Relaxed structures from a DFT study of interstitial O in a stack of monoclinic HfO2(001) between TiN(111) electrodes

They can include metastable forms and reference structures, such as a clean host or a free molecule. Learned potentials proposed many of the starting structures, and made any amorphous part.

A periodic cell (Hf72N60O144Ti80, net moment 0.3 μB), relaxed in r2SCAN:
356
Lattice="15.3412 0 0 0 10.3626 0 -0.6477 1.15 25.4566" pbc="T T T"
Ti 14.102 2.771 0.001
Ti 4.859 7.948 0.016
Ti 0.283 0.211 0.075
Ti 6.445 0.166 0.08
Ti 1.74 2.713 0.103
Ti 4.881 2.689 0.066
Ti 7.934 2.745 0.098
Ti 9.411 5.321 0.119
Ti 0.243 5.395 0.086
Ti 1.739 7.929 0.104
Ti 7.902 7.925 0.057
Ti 9.431 0.089 0.181
N 1.852 0.99 1.131
N 11.034 1.011 1.141
N 14.076 1.046 1.129
N 0.26 3.612 1.148
N 3.338 3.587 1.129
N 6.396 3.614 1.143
N 12.549 3.641 1.119
N 1.832 6.172 1.101
N 4.85 6.181 1.124
N 11.018 6.183 1.105
N 14.037 6.231 1.131
N 0.231 8.803 1.143
N 12.528 8.819 1.095
N 4.859 0.997 1.158
N 9.487 3.576 1.176
N 7.925 6.184 1.179
N 9.467 8.739 1.194
N 3.327 8.765 1.152
N 6.406 8.761 1.169
N 7.94 1.014 1.255
Ti 3.33 1.835 2.325
Ti 12.551 1.87 2.294
Ti 1.821 4.481 2.326
Ti 4.861 4.451 2.294
Ti 11.041 4.459 2.321
Ti 14.056 4.475 2.303
Ti 3.326 7.017 2.297
Ti 12.531 7.044 2.275
Ti 0.255 7.069 2.35
Ti 1.816 9.646 2.331
Ti 4.858 9.642 2.343
Ti 11.089 9.621 2.307
Ti 14.058 9.659 2.314
Ti 0.276 1.875 2.375
Ti 6.429 1.884 2.415
Ti 9.457 1.953 2.387
Ti 7.906 4.454 2.385
Ti 6.415 7.03 2.365
Ti 9.466 7.071 2.355
Ti 7.858 9.605 2.372
N 12.537 0.169 3.561
N 1.797 2.723 3.588
N 4.855 2.73 3.584
N 7.941 2.732 3.641
N 11.019 2.746 3.597
N 14.069 2.754 3.561
N 0.265 5.325 3.571
N 3.322 5.316 3.57
N 6.388 5.309 3.591
N 9.482 5.32 3.607
N 12.543 5.354 3.553
N 1.788 7.899 3.58
N 4.85 7.896 3.569
N 7.926 7.899 3.606
N 11.007 7.937 3.571
N 14.057 7.933 3.555
N 0.26 10.502 3.576
N 3.315 10.493 3.579
N 6.383 10.496 3.604
Ti 1.782 0.995 4.845
Ti 4.83 0.968 4.81
Ti 14.075 1.033 4.796
Ti 11.096 1.063 4.848
Ti 0.276 3.62 4.801
Ti 3.309 3.573 4.801
Ti 6.413 3.576 4.834
Ti 9.451 3.622 4.836
Ti 12.54 3.613 4.806
Ti 1.777 6.174 4.835
Ti 4.835 6.154 4.797
Ti 7.916 6.194 4.831
Ti 11.019 6.236 4.828
Ti 14.09 6.218 4.792
Ti 3.302 8.747 4.812
Ti 9.449 8.708 4.849
Ti 0.268 8.797 4.798
Ti 6.387 8.759 4.826
Ti 12.521 8.79 4.822
Ti 7.827 1.023 4.885
N 0.268 1.839 6.005
N 3.323 1.842 6.017
N 1.808 4.422 6.018
N 4.838 4.477 5.992
N 11.037 4.538 6.003
N 14.095 4.481 5.996
N 0.263 7.026 6.009
N 3.319 7.018 6.013
N 6.36 7.019 5.994
N 9.481 7.051 6.011
N 12.517 7.123 6.015
N 1.798 9.6 6.025
N 4.815 9.643 5.996
N 7.854 9.577 6.029
N 14.094 9.638 5.993
N 11.008 9.675 6.016
N 6.374 1.845 6.053
N 9.499 1.846 6.119
N 12.501 1.953 6.084
N 7.924 4.448 6.067
Ti 1.784 2.692 7.146
Ti 14.131 2.719 7.089
Ti 4.862 2.761 7.064
Ti 6.395 5.292 7.128
Ti 9.472 5.376 7.124
Ti 12.665 5.409 7.081
Ti 1.773 7.864 7.144
Ti 4.866 7.923 7.055
Ti 14.104 7.89 7.098
Ti 9.357 10.295 7.105
Ti 6.345 10.451 7.138
Ti 12.656 10.533 7.06
Ti 0.28 5.25 7.154
Ti 3.336 5.296 7.177
Ti 7.881 7.803 7.203
Ti 0.259 10.429 7.16
Ti 3.325 10.474 7.179
Ti 7.88 2.73 7.295
Ti 11.015 8.01 7.268
Ti 11.247 3.081 7.366
N 9.767 1.811 7.562
O 13.984 1.046 8.423
O 3.34 3.435 8.386
O 6.211 3.546 8.442
O 3.323 8.611 8.379
O 0.406 3.532 8.539
O 7.906 6.07 8.541
O 13.94 6.226 8.455
O 6.192 8.634 8.495
O 0.422 8.727 8.545
O 7.75 0.757 8.58
O 11.212 8.027 9.297
O 11.207 2.908 9.4
Hf 4.219 1.764 9.645
Hf 9.449 1.94 9.65
Hf 4.263 6.967 9.642
Hf 9.506 7.056 9.684
Hf 2.166 4.535 9.806
Hf 2.158 9.7 9.81
Hf 15.002 2.067 9.867
Hf 7.311 4.487 9.928
Hf 12.268 4.53 9.92
Hf 15.019 7.26 9.867
Hf 12.235 9.64 9.874
Hf 7.234 9.653 9.946
O 5.598 5.659 10.303
O 10.574 10.697 10.287
O 5.551 10.818 10.331
O 10.636 5.571 10.423
O 0.567 5.581 10.46
O 0.559 10.759 10.459
O 13.786 3.407 10.842
O 13.776 8.583 10.841
O 8.725 8.516 10.945
O 3.538 3.318 10.969
O 8.769 3.341 10.999
O 3.538 8.501 10.975
O 3.136 0.719 11.188
O 8.274 0.793 11.208
O 13.485 0.84 11.188
O 3.169 5.903 11.178
O 8.28 5.947 11.236
O 13.498 6.023 11.208
O 0.99 3.208 11.389
O 0.987 8.384 11.392
O 6.313 3.532 11.577
O 6.291 8.72 11.643
O 11.534 3.744 11.919
O 11.483 8.875 11.862
Hf 4.741 4.776 12.117
Hf 14.92 4.78 12.141
Hf 4.712 9.966 12.145
Hf 14.909 9.966 12.132
Hf 9.842 4.825 12.236
Hf 9.826 10.008 12.179
Hf 2.427 2.215 12.544
Hf 2.434 7.387 12.549
Hf 7.572 2.233 12.581
Hf 12.68 2.239 12.558
Hf 7.569 7.409 12.583
Hf 12.675 7.422 12.568
O 5.951 1.012 12.944
O 11.005 1.127 12.896
O 0.873 0.904 12.996
O 0.883 6.079 13.002
O 5.959 6.175 12.952
O 11.02 6.308 12.952
O 4.023 3.319 13.517
O 14.27 3.285 13.502
O 4.017 8.496 13.532
O 14.266 8.47 13.503
O 9.141 3.324 13.592
O 9.139 8.512 13.565
O 13.806 0.636 13.803
O 3.574 0.68 13.783
O 8.679 0.68 13.808
O 13.813 5.817 13.812
O 3.578 5.863 13.782
O 8.687 5.866 13.835
O 1.608 3.035 14.279
O 1.606 8.214 14.278
O 6.744 3.012 14.351
O 6.754 8.172 14.369
O 11.974 2.857 14.506
O 11.971 8.057 14.502
Hf 0.005 1.755 14.761
Hf 5.125 1.779 14.762
Hf 10.248 1.778 14.793
Hf 0.004 6.939 14.767
Hf 5.125 6.954 14.769
Hf 10.254 6.965 14.811
Hf 2.893 4.381 15.172
Hf 8.016 4.378 15.214
Hf 13.135 4.36 15.214
Hf 13.14 9.546 15.217
Hf 2.89 9.559 15.179
Hf 8.017 9.559 15.204
O 11.426 5.456 15.516
O 11.425 10.631 15.498
O 1.272 5.588 15.582
O 6.368 5.566 15.578
O 6.367 10.742 15.563
O 1.265 10.756 15.577
O 4.452 3.265 16.136
O 14.706 3.254 16.148
O 4.454 8.441 16.143
O 9.586 3.262 16.184
O 9.586 8.446 16.187
O 14.709 8.435 16.16
O 4.004 5.905 16.422
O 9.112 5.917 16.438
O 14.234 5.919 16.431
O 4.002 11.088 16.406
O 9.11 11.097 16.408
O 14.236 11.096 16.424
O 2.102 3.626 16.987
O 7.202 3.604 17.002
O 2.105 8.803 17.002
O 7.216 8.793 17.019
O 12.41 3.726 17.131
O 12.408 8.905 17.129
Hf 0.461 4.818 17.403
Hf 5.564 4.799 17.4
Hf 10.683 4.806 17.412
Hf 0.457 9.992 17.408
Hf 5.56 9.975 17.391
Hf 10.675 9.977 17.395
Hf 3.326 2.213 17.804
Hf 8.453 2.211 17.818
Hf 13.59 2.216 17.831
Hf 3.327 7.389 17.822
Hf 8.458 7.395 17.841
Hf 13.583 7.4 17.849
O 11.855 1.132 18.087
O 11.851 6.331 18.105
O 6.819 0.989 18.218
O 1.674 1.052 18.169
O 1.683 6.221 18.195
O 6.82 6.178 18.23
O -0.196 3.338 18.774
O 4.89 3.32 18.764
O 10.01 3.313 18.782
O -0.195 8.518 18.805
O 4.893 8.499 18.769
O 10.012 8.507 18.803
O 9.549 5.843 19.042
O 4.443 11.042 19.025
O 9.528 11.014 19.003
O 4.449 5.863 19.063
O 14.675 5.862 19.053
O 14.672 11.03 19.053
O 2.54 2.95 19.635
O 7.626 2.977 19.608
O 2.539 8.12 19.658
O 7.642 8.143 19.657
O 12.873 2.818 19.754
O 12.854 8.023 19.779
Hf 11.146 1.723 19.987
Hf 6.014 1.76 20.017
Hf 6.03 6.931 20.044
Hf 11.133 6.928 20.026
Hf 0.884 1.784 20.05
Hf 0.875 6.968 20.07
Hf 3.726 4.382 20.429
Hf 8.905 4.352 20.44
Hf 14.019 4.376 20.44
Hf 3.734 9.568 20.412
Hf 8.877 9.584 20.444
Hf 14.023 9.56 20.476
O 12.308 5.452 20.666
O 12.311 10.61 20.697
O 2.102 5.562 20.814
O 2.108 10.734 20.778
O 7.288 5.584 20.956
O 7.247 10.764 20.965
O 10.544 3.285 21.325
O 0.206 3.23 21.414
O 5.293 3.229 21.375
O 5.318 8.422 21.374
O 10.453 8.454 21.404
O 0.193 8.4 21.479
O 4.872 11.058 21.638
O 9.945 11.062 21.553
O 4.913 5.837 21.712
O -0.272 5.861 21.705
O 9.949 5.874 21.659
O -0.268 11.047 21.686
O 8.098 3.461 22.171
O 2.931 3.66 22.236
O 7.997 8.709 22.295
O 2.988 8.877 22.262
O 13.265 3.838 22.364
O 13.271 9.063 22.486
Hf 6.432 4.59 22.619
Hf 1.269 4.755 22.713
Hf 11.523 4.771 22.679
Hf 1.315 9.947 22.733
Hf 6.322 9.861 22.656
Hf 11.449 9.925 22.696
Hf 14.041 2.04 22.854
Hf 4.032 2.145 22.944
Hf 9.668 2.29 22.946
Hf 4.104 7.325 22.927
Hf 14.075 7.261 22.91
Hf 9.397 7.449 22.939
O 12.109 1.467 23.103
O 12.169 6.615 23.163
O 2.263 1.257 23.326
O 2.477 6.274 23.318
O 5.679 3.11 24.076
O 5.724 8.302 24.087
O -0.124 3.059 24.188
O 7.344 5.605 24.17
O 4.525 10.797 24.242
O 7.253 10.775 24.248
O 10.115 10.932 24.246
O 8.714 2.945 24.553
Ti 11.936 1.299 25.245
Ti 2.678 1.188 25.348
Ti 2.654 6.405 25.327
Ti 11.925 6.495 25.266
Ti 10.38 3.887 25.425
Ti 10.335 9.094 25.402
Ti 13.432 9.124 25.412
Ti 5.771 6.513 25.452
